Relaxed surfaces of CsCu3Co4Mn2O12 (P-1)

Miller indices refer to the conventional cell with roughly a = 4.9 Å, b = 4.9 Å, c = 12.9 Å, alpha = 86.4°, beta = 97.3°, gamma = 120.0°. A slab's termination, or an adsorbate's site, needn't be the most stable one. Unless it was free, the lattice is the bulk crystal's, which may come from another functional.

A (001) slab (8 Co, 2 Cs, 6 Cu, 4 Mn and 24 O atoms, net moment 12 μB), relaxed in r2SCAN+U:
44
Lattice="4.9075 0 0 -0.0002 8.5002 0 0 0 29.1936" pbc="T T F"
Cs 4.083 7.104 8.491
O 2.459 1.403 10.768
O 4.895 2.828 10.765
O 2.446 4.272 10.762
O 0.003 5.684 10.781
O 2.451 7.082 10.783
O 4.902 8.497 10.787
Mn 4.082 1.431 11.679
Co 1.629 2.833 11.716
Co 4.082 4.248 11.726
Mn 1.637 5.657 11.695
Co 1.637 0.007 11.752
Co 4.089 7.088 11.779
O 0.819 1.425 12.737
O 3.265 2.841 12.724
O 0.813 4.245 12.727
O 3.266 5.662 12.746
O 3.266 0.006 12.757
O 0.818 7.087 12.759
Cu 0.813 1.418 14.597
Cu 3.276 2.841 14.581
Cu 0.807 4.238 14.582
Cu 3.267 5.668 14.597
Cu 0.819 7.098 14.612
Cu 3.258 8.495 14.612
O 3.268 2.83 16.437
O 0.809 4.25 16.435
O 3.268 5.675 16.447
O 0.808 1.411 16.457
O 0.813 7.091 16.467
O 3.268 8.496 16.47
Co 4.897 2.829 17.442
Co 2.445 4.248 17.415
Co 4.905 0.003 17.478
Mn 2.452 1.405 17.515
Mn 4.897 5.679 17.498
Co 2.452 7.088 17.467
O 1.64 0.008 18.428
O 4.075 1.433 18.426
O 1.632 2.84 18.406
O 4.083 4.255 18.411
O 1.624 5.652 18.413
O 4.088 7.064 18.432
Cs 2.451 4.232 20.703

A (2-10) slab (20 Co, 5 Cs, 15 Cu, 10 Mn and 60 O atoms, net moment 34 μB), relaxed in r2SCAN+U with the first 34 atoms held:
110
Lattice="8.5002 0 0 -0.0047 12.9174 0 0 0 28.4062" pbc="T T F"
Mn 2.827 8.997 12.211
Co 5.66 9.048 12.218
Co 8.493 9.056 12.219
O 1.416 7.988 12.904
O 4.237 7.987 12.903
O 7.076 7.986 12.914
O 0.009 2.756 13.069
O 2.829 2.756 13.069
O 5.67 2.758 13.058
Mn 1.419 1.747 13.761
Co 4.253 1.688 13.754
Co 7.086 1.696 13.754
O 2.826 9.835 13.969
O 5.659 9.835 13.965
O 8.495 9.835 13.967
Cs 4.248 5.217 14.203
Cu -0.004 11.675 14.203
Cu 2.833 11.674 14.214
Cu 5.658 11.677 14.193
O 0.001 0.598 14.439
O 2.837 0.598 14.441
O 5.67 0.599 14.437
Mn 7.077 8.686 14.645
Co 1.41 8.737 14.652
Co 4.243 8.745 14.653
O 2.826 7.675 15.348
O 5.667 7.677 15.338
O 8.487 7.677 15.337
O 1.42 2.447 15.492
O 4.259 2.446 15.503
O 7.08 2.446 15.503
Co 0.003 1.378 16.188
Co 2.836 1.386 16.189
Mn 5.669 1.436 16.195
O 5.649 3.172 8.023
O 0.055 3.3 8.104
O 2.846 3.328 8.181
Co 7.09 2.389 8.796
Co 4.272 2.351 8.871
Mn 1.432 2.516 8.899
Cs 4.394 5.709 9.029
O 2.827 10.491 9.112
O 5.67 10.497 9.1
O 8.485 10.509 9.116
Cu 0.008 12.328 9.403
Cu 2.827 12.303 9.412
Cu 5.652 12.309 9.404
O 2.829 1.23 9.546
O 8.498 1.253 9.53
O 5.689 1.227 9.561
Co 1.413 9.505 9.809
Co 4.24 9.513 9.811
Mn 7.078 9.528 9.849
O 2.829 8.371 10.423
O 5.675 8.376 10.392
O 8.479 8.385 10.404
O 1.422 3.097 10.644
O 4.259 3.092 10.656
O 7.068 3.12 10.736
Co 2.837 2.017 11.307
Co 8.496 2.021 11.308
Mn 5.68 2.083 11.315
O 1.406 10.174 11.583
O 4.25 10.171 11.588
O 7.075 10.176 11.587
Cs 0.005 5.553 11.652
Cu 7.085 12.029 11.747
Cu 1.413 12.02 11.751
Cu 4.238 12.017 11.766
O 1.42 0.93 12
O 4.245 0.926 12.007
O 7.091 0.932 12.011
O 1.405 9.501 16.395
O 4.251 9.507 16.399
O 7.076 9.503 16.407
Cu 4.253 11.334 16.641
Cu 1.406 11.322 16.66
Cu 7.079 11.331 16.655
O 1.421 0.257 16.819
O 4.246 0.262 16.818
O 7.09 0.259 16.823
Cs 8.491 4.88 16.754
Mn 2.816 8.35 17.091
Co 0 8.412 17.098
Co 5.659 8.416 17.099
O 1.428 7.314 17.67
O 4.237 7.341 17.75
O 7.074 7.336 17.762
O 0.017 2.048 18.003
O 2.821 2.057 18.014
O 5.667 2.062 17.983
Mn 1.417 0.905 18.558
Co 4.255 0.92 18.595
Co 7.083 0.928 18.597
O 2.807 9.206 18.845
O -0.002 9.18 18.876
O 5.667 9.204 18.86
Cu 2.839 11.042 19.002
Cu 5.664 11.048 18.994
Cu 8.483 11.022 19.003
O 0.007 12.841 19.291
O 2.822 12.853 19.306
O 5.664 12.86 19.294
Cs 4.102 4.725 19.377
Mn 7.064 7.917 19.507
Co 4.224 8.082 19.535
Co 1.406 8.045 19.61
O 5.65 7.105 20.225
O 8.441 7.133 20.302
O 2.847 7.261 20.383

A (1-20) slab (20 Co, 5 Cs, 15 Cu, 10 Mn and 60 O atoms, net moment 32 μB), relaxed in r2SCAN+U with the first 53 atoms held:
110
Lattice="8.5002 0 0 -1.418 12.8394 0 0 0 29.9365" pbc="T T F"
O -0.002 10.832 12.405
O 2.831 10.832 12.402
O 5.661 10.832 12.403
Cu 0.01 12.684 12.521
Cu 2.832 12.684 12.519
Cu 5.654 12.684 12.518
O 1.421 1.696 12.636
O 4.251 1.696 12.637
O 7.084 1.697 12.634
O 1.419 8.817 13.099
O 4.24 8.817 13.098
O 7.08 8.818 13.088
Co 2.835 2.645 13.515
Co 5.669 2.637 13.515
Mn 0.002 2.696 13.519
Cs 5.666 6.187 13.744
Co -0.004 9.728 13.972
Mn 2.83 9.677 13.969
Co 5.663 9.736 13.973
O 1.413 3.556 14.389
O 4.252 3.555 14.4
O 7.092 3.556 14.389
O 1.41 10.677 14.852
O 4.248 10.677 14.854
O 7.081 10.677 14.851
Cu 1.404 12.529 14.967
Cu 4.26 12.528 14.97
Cu 7.082 12.528 14.968
O 0.001 1.541 15.086
O 2.834 1.541 15.083
O 5.671 1.541 15.085
O -0.01 8.661 15.547
O 2.83 8.662 15.537
O 5.669 8.661 15.548
Co 1.419 2.481 15.964
Mn 4.252 2.541 15.967
Co 7.085 2.489 15.964
Cs 1.416 6.031 16.193
Mn 7.08 9.522 16.418
Co 1.413 9.581 16.422
Co 4.246 9.573 16.421
O 0.002 3.4 16.849
O 2.842 3.401 16.838
O 5.663 3.401 16.837
O -0.002 10.521 17.303
O 2.831 10.521 17.3
O 5.66 10.521 17.301
Cu 0.01 12.373 17.419
Cu 2.832 12.373 17.417
Cu 5.654 12.373 17.415
O 1.421 1.385 17.534
O 4.251 1.385 17.535
O 7.084 1.386 17.531
Cs 5.786 6.962 8.033
O 7.066 9.405 8.121
O 1.429 9.309 8.172
O 4.24 9.334 8.165
Mn 2.815 9.951 9.068
Co -0.014 10.064 9.061
Co 5.67 10.116 9.069
O 1.415 11.055 9.955
O 4.233 11.072 9.965
O 7.087 11.062 9.975
Cu 0.001 0.069 10.137
Cu 2.828 0.069 10.127
Cu 5.671 0.082 10.136
O 0 1.891 10.146
O 2.8 1.906 10.07
O 5.707 1.921 10.066
O 2.83 8.994 10.642
O 5.668 9.002 10.637
O -0.007 8.993 10.66
Mn 4.254 2.811 10.948
Co 1.42 2.699 11.04
Co 7.084 2.715 11.043
Cs 1.426 6.38 11.501
Co 1.414 9.919 11.515
Co 4.245 9.911 11.512
Mn 7.079 9.857 11.511
O 0.003 3.688 11.903
O 2.817 3.706 11.872
O 5.686 3.706 11.879
O 7.078 8.534 18.039
O 1.411 8.531 18.056
O 4.251 8.525 18.069
Co 2.829 2.323 18.42
Co 5.669 2.299 18.416
Mn 0.025 2.378 18.408
Cs 5.671 5.83 18.693
Co -0.004 9.506 18.892
Mn 2.827 9.481 18.915
Co 5.666 9.523 18.894
O 1.409 3.257 19.219
O 4.261 3.221 19.308
O 7.081 3.212 19.297
O 1.402 10.339 19.801
O 4.258 10.34 19.808
O 7.081 10.345 19.771
Cu 1.402 12.179 19.807
Cu 4.267 12.177 19.806
Cu 7.066 12.179 19.805
O -0.009 1.193 19.99
O 2.819 1.187 19.998
O 5.666 1.181 19.982
Co 1.4 2.171 20.931
Co 7.082 2.187 20.866
Mn 4.233 2.259 20.875
O -0.06 2.822 21.811
O 2.878 2.82 21.846
O 5.693 2.835 21.777

A (1-20) slab (20 Co, 5 Cs, 15 Cu, 10 Mn and 60 O atoms, net moment 32 μB), relaxed in r2SCAN+U with the first 53 atoms held:
110
Lattice="8.5002 0 0 -1.418 12.8394 0 0 0 29.9365" pbc="T T F"
O -0.002 10.832 12.405
O 2.831 10.832 12.402
O 5.661 10.832 12.403
Cu 0.01 12.684 12.521
Cu 2.832 12.684 12.519
Cu 5.654 12.684 12.518
O 1.421 1.696 12.636
O 4.251 1.696 12.637
O 7.084 1.697 12.634
O 1.419 8.817 13.099
O 4.24 8.817 13.098
O 7.08 8.818 13.088
Co 2.835 2.645 13.515
Co 5.669 2.637 13.515
Mn 0.002 2.696 13.519
Cs 5.666 6.187 13.744
Co -0.004 9.728 13.972
Mn 2.83 9.677 13.969
Co 5.663 9.736 13.973
O 1.413 3.556 14.389
O 4.252 3.555 14.4
O 7.092 3.556 14.389
O 1.41 10.677 14.852
O 4.248 10.677 14.854
O 7.081 10.677 14.851
Cu 1.404 12.529 14.967
Cu 4.26 12.528 14.97
Cu 7.082 12.528 14.968
O 0.001 1.541 15.086
O 2.834 1.541 15.083
O 5.671 1.541 15.085
O -0.01 8.661 15.547
O 2.83 8.662 15.537
O 5.669 8.661 15.548
Co 1.419 2.481 15.964
Mn 4.252 2.541 15.967
Co 7.085 2.489 15.964
Cs 1.416 6.031 16.193
Mn 7.08 9.522 16.418
Co 1.413 9.581 16.422
Co 4.246 9.573 16.421
O 0.002 3.4 16.849
O 2.842 3.401 16.838
O 5.663 3.401 16.837
O -0.002 10.521 17.303
O 2.831 10.521 17.3
O 5.66 10.521 17.301
Cu 0.01 12.373 17.419
Cu 2.832 12.373 17.417
Cu 5.654 12.373 17.415
O 1.421 1.385 17.534
O 4.251 1.385 17.535
O 7.084 1.386 17.531
Cs 5.79 6.959 8.008
O 7.067 9.394 8.121
O 1.429 9.293 8.174
O 4.241 9.319 8.166
Mn 2.815 9.937 9.069
Co -0.014 10.053 9.061
Co 5.67 10.104 9.069
O 1.416 11.041 9.951
O 4.233 11.058 9.962
O 7.087 11.055 9.972
Cu 0.002 0.063 10.14
Cu 2.824 0.052 10.129
Cu 5.676 0.065 10.137
O 0 1.894 10.147
O 2.81 1.895 10.094
O 5.696 1.908 10.09
O 2.83 8.986 10.646
O 5.669 8.995 10.641
O -0.007 8.986 10.664
Co 1.418 2.699 11.04
Co 7.085 2.714 11.043
Mn 4.253 2.772 10.983
Cs 1.424 6.387 11.502
Co 1.413 9.915 11.516
Co 4.246 9.907 11.513
Mn 7.078 9.855 11.51
O 0.003 3.689 11.901
O 2.824 3.702 11.869
O 5.679 3.701 11.877
O 7.079 8.53 18.035
O 1.408 8.525 18.051
O 4.254 8.519 18.064
Co 2.822 2.32 18.424
Co 5.679 2.303 18.411
Mn 0.005 2.396 18.422
Cs 5.691 5.819 18.721
Co -0.003 9.501 18.89
Mn 2.827 9.462 18.924
Co 5.666 9.516 18.893
O 7.09 3.23 19.241
O 1.411 3.261 19.246
O 4.26 3.208 19.32
O 1.396 10.332 19.806
O 4.262 10.321 19.82
O 7.082 10.339 19.771
Cu 1.391 12.173 19.799
Cu 4.263 12.154 19.797
Cu 7.093 12.173 19.808
O 0.041 1.182 20.013
O 2.81 1.18 19.991
O 5.685 1.161 19.963
Co 7.112 2.102 20.938
Mn 4.293 2.212 20.854
Co 1.443 2.217 20.988
O 5.679 2.761 21.818
O 0.07 2.693 21.916
O 2.887 2.79 21.852

A (110) slab (20 Co, 5 Cs, 15 Cu, 10 Mn and 60 O atoms, net moment 30 μB), relaxed in r2SCAN+U with the first 53 atoms held:
110
Lattice="8.5 0 0 1.4134 12.8399 0 0 0 29.9493" pbc="T T F"
O 2.828 10.517 12.405
O 5.664 10.517 12.406
O 8.498 10.518 12.402
Cu 2.823 12.368 12.535
Cu 5.663 12.369 12.526
Cu 8.504 12.37 12.517
O 1.415 1.38 12.649
O 4.25 1.381 12.645
O 7.086 1.381 12.647
O 1.407 8.502 13.098
O 4.247 8.502 13.088
O 7.086 8.502 13.099
Co 2.834 2.32 13.527
Co 8.5 2.329 13.528
Mn 5.667 2.38 13.531
Cs 2.832 5.871 13.75
Co 2.83 9.421 13.973
Co 5.663 9.413 13.973
Mn 8.497 9.361 13.97
O 1.416 3.239 14.413
O 4.257 3.24 14.402
O 7.077 3.239 14.401
O 1.414 10.36 14.855
O 4.248 10.361 14.851
O 7.078 10.36 14.854
Cu 1.413 12.212 14.975
Cu 4.254 12.213 14.966
Cu 7.073 12.211 14.983
O 2.836 1.224 15.096
O 5.665 1.223 15.098
O 8.5 1.224 15.094
O 2.836 8.345 15.548
O 5.657 8.345 15.547
O 8.497 8.345 15.536
Mn 1.417 2.223 15.98
Co 4.25 2.172 15.976
Co 7.084 2.163 15.976
Cs 7.082 5.714 16.199
Mn 4.247 9.204 16.418
Co 1.413 9.256 16.422
Co 7.08 9.264 16.422
O 2.827 3.082 16.85
O 5.666 3.082 16.862
O 8.507 3.083 16.851
O 2.828 10.203 17.303
O 5.664 10.203 17.304
O 8.498 10.204 17.3
Cu 2.823 12.054 17.432
Cu 5.663 12.055 17.423
Cu 8.504 12.056 17.415
O 1.415 1.066 17.547
O 4.25 1.067 17.543
O 7.086 1.067 17.544
Cs 3.003 6.668 8.027
O 4.24 9.142 8.1
O 1.417 9.01 8.166
O 7.102 8.973 8.19
Mn 8.495 9.621 9.068
Co 2.847 9.807 9.07
Co 5.659 9.756 9.056
O 7.092 10.729 9.949
O 1.402 10.748 9.963
O 4.26 10.754 9.984
O 2.861 1.609 10.089
O 8.47 1.591 10.092
Cu 1.398 12.592 10.139
Cu 4.263 12.608 10.136
Cu 7.08 12.574 10.148
O 5.665 1.566 10.166
O 2.838 8.685 10.638
O 8.498 8.674 10.645
O 5.655 8.678 10.658
Mn 1.414 2.474 10.981
Co 4.247 2.403 11.056
Co 7.082 2.381 11.051
Cs 7.096 6.073 11.501
Mn 4.244 9.542 11.516
Co 1.414 9.593 11.513
Co 7.079 9.602 11.513
O 2.846 3.387 11.89
O 5.667 3.37 11.911
O 8.484 3.388 11.884
O 4.245 8.212 18.034
O 1.42 8.201 18.063
O 7.078 8.207 18.05
Co 2.843 1.983 18.426
Co 8.485 2 18.434
Mn 5.675 2.076 18.433
Cs 2.853 5.499 18.712
Mn 8.498 9.146 18.925
Co 2.831 9.197 18.893
Co 5.666 9.173 18.89
O 1.416 2.889 19.331
O 4.256 2.918 19.255
O 7.067 2.934 19.258
O 1.428 10.015 19.813
O 4.248 10 19.781
O 7.067 10.004 19.81
Cu 4.248 11.828 19.8
Cu 7.075 11.845 19.817
Cu 1.418 11.855 19.805
O 2.841 0.834 19.987
O 5.704 0.854 20.01
O 8.479 0.862 19.997
Mn 1.453 1.899 20.868
Co 4.263 1.779 20.951
Co 7.09 1.871 20.988
O 8.512 2.449 21.83
O 2.801 2.458 21.849
O 5.713 2.307 21.946

A (-211) slab (20 Co, 5 Cs, 15 Cu, 10 Mn and 60 O atoms, net moment 32 μB), relaxed in r2SCAN+U with the first 53 atoms held:
110
Lattice="8.5002 0 0 4.2455 12.8397 0 0 0 29.9401" pbc="T T F"
O 1.42 2.321 12.402
O 4.251 2.321 12.404
O 7.087 2.321 12.407
Cu 1.413 0.469 12.511
Cu 4.25 0.47 12.521
Cu 7.088 0.47 12.532
O 5.659 11.457 12.636
O 8.495 11.458 12.639
O 11.326 11.458 12.641
O 2.829 4.337 13.098
O 5.67 4.336 13.088
O 8.509 4.337 13.099
Co 4.243 10.517 13.518
Mn 7.077 10.458 13.522
Co 9.91 10.509 13.519
Cs 4.248 6.968 13.746
Co 4.253 3.418 13.973
Co 7.086 3.426 13.973
Mn 1.419 3.477 13.969
O 5.667 9.599 14.393
O 8.487 9.598 14.392
O 11.326 9.599 14.404
O 2.837 2.478 14.855
O 5.67 2.478 14.851
O 8.501 2.478 14.853
Cu 2.838 0.627 14.981
Cu 5.663 0.626 14.959
Cu 8.5 0.626 14.97
O 4.245 11.614 15.088
O 7.076 11.614 15.089
O 9.909 11.614 15.085
O 4.259 4.494 15.548
O 7.08 4.493 15.547
O 9.92 4.493 15.536
Mn 11.327 10.615 15.971
Co 5.66 10.666 15.968
Co 8.493 10.674 15.967
Cs 8.498 7.124 16.194
Co 2.836 3.582 16.421
Mn 5.669 3.634 16.418
Co 8.503 3.574 16.422
O 4.237 9.755 16.841
O 9.917 9.755 16.842
O 7.076 9.755 16.853
O 1.42 2.634 17.299
O 4.251 2.634 17.301
O 7.087 2.634 17.304
Cu 1.413 0.782 17.408
Cu 4.25 0.783 17.419
Cu 7.088 0.783 17.429
O 5.659 11.77 17.534
O 8.495 11.771 17.536
O 11.326 11.771 17.538
Cs 4.388 6.19 8.035
O 5.658 3.741 8.121
O 2.83 3.825 8.166
O 8.514 3.841 8.172
Co 4.26 3.038 9.069
Co 7.074 3.081 9.062
Mn 1.403 3.207 9.068
O 2.82 2.096 9.966
O 5.674 2.079 9.977
O 8.507 2.095 9.956
Cu 5.661 0.224 10.128
Cu 8.514 0.24 10.13
Cu 2.826 0.258 10.145
O 4.281 11.239 10.071
O 9.875 11.23 10.063
O 7.075 11.272 10.156
O 1.417 4.162 10.643
O 4.26 4.152 10.637
O 7.082 4.156 10.658
Mn 11.33 10.342 10.952
Co 5.659 10.442 11.047
Co 8.495 10.453 11.043
Co 2.835 3.246 11.513
Co 8.502 3.233 11.516
Mn 5.669 3.292 11.51
Cs 8.505 6.773 11.503
O 4.263 9.449 11.882
O 9.893 9.447 11.877
O 7.077 9.466 11.906
O 5.667 4.622 18.04
O 2.842 4.631 18.069
O 8.501 4.626 18.055
Mn 7.1 10.778 18.411
Co 9.904 10.834 18.423
Co 4.243 10.857 18.419
Cs 4.253 7.325 18.695
Co 4.255 3.631 18.895
Mn 1.417 3.676 18.914
Co 7.086 3.651 18.892
O 8.484 9.9 19.222
O 5.656 9.945 19.3
O 11.336 9.935 19.311
Cu 2.826 0.975 19.816
Cu 5.673 0.976 19.805
Cu 8.493 0.983 19.803
O 2.846 2.814 19.808
O 5.672 2.81 19.771
O 8.491 2.821 19.804
O 4.241 11.978 19.985
O 7.067 11.964 19.994
O 9.897 11.968 20.001
Mn 11.31 10.897 20.877
Co 5.659 10.969 20.869
Co 8.478 10.987 20.935
O 4.27 10.324 21.78
O 7.015 10.337 21.813
O 9.955 10.338 21.851

A (-211) slab (20 Co, 5 Cs, 15 Cu, 10 Mn and 60 O atoms, net moment 32 μB), relaxed in r2SCAN+U with the first 53 atoms held:
110
Lattice="8.5002 0 0 4.2455 12.8397 0 0 0 29.9401" pbc="T T F"
O 1.42 2.321 12.402
O 4.251 2.321 12.404
O 7.087 2.321 12.407
Cu 1.413 0.469 12.511
Cu 4.25 0.47 12.521
Cu 7.088 0.47 12.532
O 5.659 11.457 12.636
O 8.495 11.458 12.639
O 11.326 11.458 12.641
O 2.829 4.337 13.098
O 5.67 4.336 13.088
O 8.509 4.337 13.099
Co 4.243 10.517 13.518
Mn 7.077 10.458 13.522
Co 9.91 10.509 13.519
Cs 4.248 6.968 13.746
Co 4.253 3.418 13.973
Co 7.086 3.426 13.973
Mn 1.419 3.477 13.969
O 5.667 9.599 14.393
O 8.487 9.598 14.392
O 11.326 9.599 14.404
O 2.837 2.478 14.855
O 5.67 2.478 14.851
O 8.501 2.478 14.853
Cu 2.838 0.627 14.981
Cu 5.663 0.626 14.959
Cu 8.5 0.626 14.97
O 4.245 11.614 15.088
O 7.076 11.614 15.089
O 9.909 11.614 15.085
O 4.259 4.494 15.548
O 7.08 4.493 15.547
O 9.92 4.493 15.536
Mn 11.327 10.615 15.971
Co 5.66 10.666 15.968
Co 8.493 10.674 15.967
Cs 8.498 7.124 16.194
Co 2.836 3.582 16.421
Mn 5.669 3.634 16.418
Co 8.503 3.574 16.422
O 4.237 9.755 16.841
O 9.917 9.755 16.842
O 7.076 9.755 16.853
O 1.42 2.634 17.299
O 4.251 2.634 17.301
O 7.087 2.634 17.304
Cu 1.413 0.782 17.408
Cu 4.25 0.783 17.419
Cu 7.088 0.783 17.429
O 5.659 11.77 17.534
O 8.495 11.771 17.536
O 11.326 11.771 17.538
Cs 4.383 6.184 7.967
O 5.658 3.752 8.12
O 2.83 3.833 8.164
O 8.515 3.854 8.173
Co 4.259 3.048 9.07
Co 7.075 3.093 9.062
Mn 1.403 3.218 9.07
O 2.82 2.103 9.963
O 5.674 2.091 9.974
O 8.507 2.108 9.953
Cu 5.658 0.24 10.131
Cu 2.826 0.262 10.148
Cu 8.516 0.256 10.132
O 9.884 11.241 10.087
O 4.271 11.251 10.095
O 7.075 11.269 10.156
O 1.418 4.169 10.647
O 4.26 4.158 10.64
O 7.082 4.163 10.662
Co 5.66 10.443 11.046
Mn 11.329 10.377 10.985
Co 8.493 10.453 11.043
Co 2.835 3.248 11.513
Co 8.503 3.237 11.516
Mn 5.668 3.297 11.51
Cs 8.502 6.766 11.502
O 4.256 9.453 11.88
O 7.077 9.465 11.904
O 9.899 9.451 11.875
O 5.667 4.625 18.035
O 8.498 4.631 18.05
O 2.844 4.635 18.064
Mn 7.08 10.76 18.425
Co 9.897 10.836 18.428
Co 4.254 10.854 18.414
Cs 4.275 7.337 18.724
Co 4.255 3.637 18.893
Mn 1.418 3.694 18.924
Co 7.086 3.657 18.891
O 5.665 9.927 19.245
O 8.485 9.895 19.249
O 11.336 9.947 19.323
Cu 2.857 0.984 19.82
Cu 5.662 0.98 19.792
Cu 8.488 1.004 19.794
O 2.851 2.824 19.814
O 5.671 2.814 19.769
O 8.486 2.839 19.816
O 4.258 11.997 19.966
O 7.118 11.976 20.015
O 9.886 11.973 19.995
Mn 11.369 10.943 20.857
Co 5.688 11.057 20.941
Co 8.52 10.938 20.991
O 4.257 10.398 21.821
O 9.964 10.364 21.855
O 7.147 10.466 21.919

A (10-1) slab (12 Co, 3 Cs, 9 Cu, 6 Mn and 36 O atoms, net moment 18 μB), relaxed in r2SCAN+U:
66
Lattice="4.9075 0 0 -1.6404 13.1228 0 0 0 29.0793" pbc="T T F"
O 3.122 4.503 8.312
Co 1.601 3.649 8.583
O 0.052 2.61 8.665
Cu 0.003 0.842 9.151
O 3.216 12.137 9.333
Co 1.669 11.162 9.617
O 0.725 4.846 9.704
O 0.15 10.225 9.658
Mn 4.044 3.88 9.78
O 2.428 2.864 10.062
Cu 2.448 1.064 10.417
Cs 1.48 7.56 10.508
O 0.828 12.376 10.736
Mn -0.783 11.321 10.826
O 3.223 5.059 11.05
O 2.536 10.379 11.072
Co 1.587 4.119 11.259
O -0.046 3.14 11.44
Cu -0.006 1.31 11.782
O 3.303 12.594 12.099
Co 1.674 11.608 12.291
O 0.033 10.663 12.429
O 0.776 5.343 12.46
Co 4.043 4.385 12.624
O 2.411 3.399 12.82
Cu 2.455 1.564 13.137
O 0.856 12.855 13.475
Co -0.78 11.875 13.656
O 3.214 5.602 13.842
O 2.486 10.919 13.852
Mn 1.591 4.701 14.013
O -0.043 3.667 14.212
Cu 0 1.834 14.54
Cs -0.822 8.396 14.541
O 0.044 0.002 14.868
Mn 1.676 12.09 15.066
O 0.782 5.872 15.227
O 0.054 11.19 15.238
Co 4.047 4.916 15.423
O 2.412 3.937 15.605
Cu 2.453 2.104 15.942
O 2.497 0.27 16.259
Co -0.775 12.406 16.455
O 2.492 11.449 16.619
O 3.235 6.128 16.65
Co 1.594 5.184 16.789
O -0.036 4.198 16.98
Cu 0.006 2.359 17.297
O 0.047 0.529 17.639
Co 1.681 12.673 17.82
O 0.732 6.413 18.007
O 0.044 11.733 18.029
O 2.44 4.416 18.344
Mn 4.05 5.471 18.253
Cs 1.785 9.232 18.572
Cu 2.46 2.605 18.662
O 2.48 0.804 19.017
Mn -0.777 12.912 19.299
O 3.118 6.567 19.421
O 2.542 11.946 19.376
Co 1.599 5.63 19.462
O 0.052 4.655 19.746
Cu -0.003 2.827 19.928
O -0.052 1.06 20.413
Co 3.307 0.02 20.496
O 0.145 12.289 20.767

A (111) slab (20 Co, 5 Cs, 15 Cu, 10 Mn and 60 O atoms, net moment 30 μB), relaxed in r2SCAN+U with the first 60 atoms held:
110
Lattice="8.5 0 0 -2.8367 13.2255 0 0 0 30.9721" pbc="T T F"
O -0.002 8.998 12.645
O 2.828 8.998 12.647
O 5.664 8.997 12.648
O 4.247 6.891 12.945
O -1.414 6.889 12.956
O 1.407 6.888 12.955
Cs 2.832 4.182 13.109
Cu 0.004 10.797 13.1
Cu 2.823 10.793 13.117
Cu 5.663 10.795 13.109
O 1.416 1.473 13.273
O 4.257 1.476 13.262
O 7.077 1.476 13.261
O -0.001 12.592 13.57
O 2.829 12.591 13.573
O 5.663 12.592 13.569
Mn -0.003 7.572 13.971
Co 2.83 7.629 13.985
Co 5.663 7.622 13.983
Co 4.25 0.135 14.611
Co 7.084 0.127 14.61
Mn 1.417 0.184 14.624
O -1.422 8.39 15.024
O 1.414 8.39 15.026
O 4.248 8.391 15.022
O -0.003 6.283 15.322
O 2.836 6.281 15.333
O 5.657 6.281 15.332
Cs 7.082 3.574 15.486
Cu -1.427 10.185 15.495
Cu 1.413 10.187 15.486
Cu 4.254 10.189 15.477
O 0.007 0.868 15.64
O 2.827 0.868 15.639
O 5.666 0.865 15.65
O 1.413 11.985 15.946
O 4.249 11.984 15.948
O -1.421 11.984 15.95
Mn 4.247 6.964 16.348
Co -1.42 7.022 16.363
Co 1.413 7.014 16.361
Co -0.003 12.745 16.987
Mn 2.83 12.802 17.001
Co 5.664 12.753 16.989
O -0.002 7.783 17.399
O 2.828 7.782 17.402
O 5.664 7.782 17.403
O 1.407 5.673 17.71
O 4.247 5.676 17.7
O 7.086 5.673 17.711
Cs 2.832 2.967 17.863
Cu 0.004 9.582 17.855
Cu 2.823 9.577 17.872
Cu 5.663 9.58 17.863
O 1.416 0.258 18.027
O 4.257 0.261 18.017
O 7.077 0.26 18.016
O -0.001 11.377 18.325
O 2.829 11.376 18.327
O 5.663 11.377 18.324
Cs 2.913 6.83 6.535
O 4.242 8.492 8.146
O -1.401 8.355 8.193
O 1.401 8.399 8.178
Mn -0.02 8.799 9.222
Co 5.655 8.914 9.23
Co 2.837 8.942 9.251
O -1.416 9.69 10.295
O 1.401 9.698 10.309
O 4.252 9.704 10.321
O -0.006 7.536 10.56
O 2.837 7.544 10.57
O 5.661 7.535 10.58
Cs 7.041 4.994 10.805
Cu -1.42 11.479 10.829
Cu 1.401 11.495 10.824
Cu 4.263 11.513 10.82
O 4.21 0.1 11.101
O 7.126 0.118 11.095
O 1.415 0.059 11.183
Mn 4.239 8.219 11.592
Co -1.421 8.28 11.609
Co 1.416 8.264 11.603
Co -0.004 0.687 12.222
Co 2.838 0.672 12.218
Mn 5.666 0.786 12.15
Co 2.831 6.479 18.748
Co 5.666 6.456 18.742
Mn -0.005 6.438 18.76
Co 1.417 12.123 19.367
Co 4.247 12.121 19.369
Mn -1.417 12.179 19.364
O -1.428 7.105 19.791
O 1.425 7.108 19.797
O 4.247 7.117 19.762
Cu -1.447 8.917 20.155
Cu 1.437 8.916 20.16
Cu 4.263 8.919 20.15
O -0.01 12.825 20.389
O 2.832 12.844 20.387
O 5.657 12.83 20.402
O -1.441 10.708 20.672
O 1.428 10.694 20.688
O 4.267 10.699 20.689
Co -0.002 11.493 21.724
Mn 2.817 11.631 21.743
Co 5.675 11.555 21.767
O -1.45 11.949 22.744
O 4.266 12.04 22.732
O 1.425 12.052 22.735
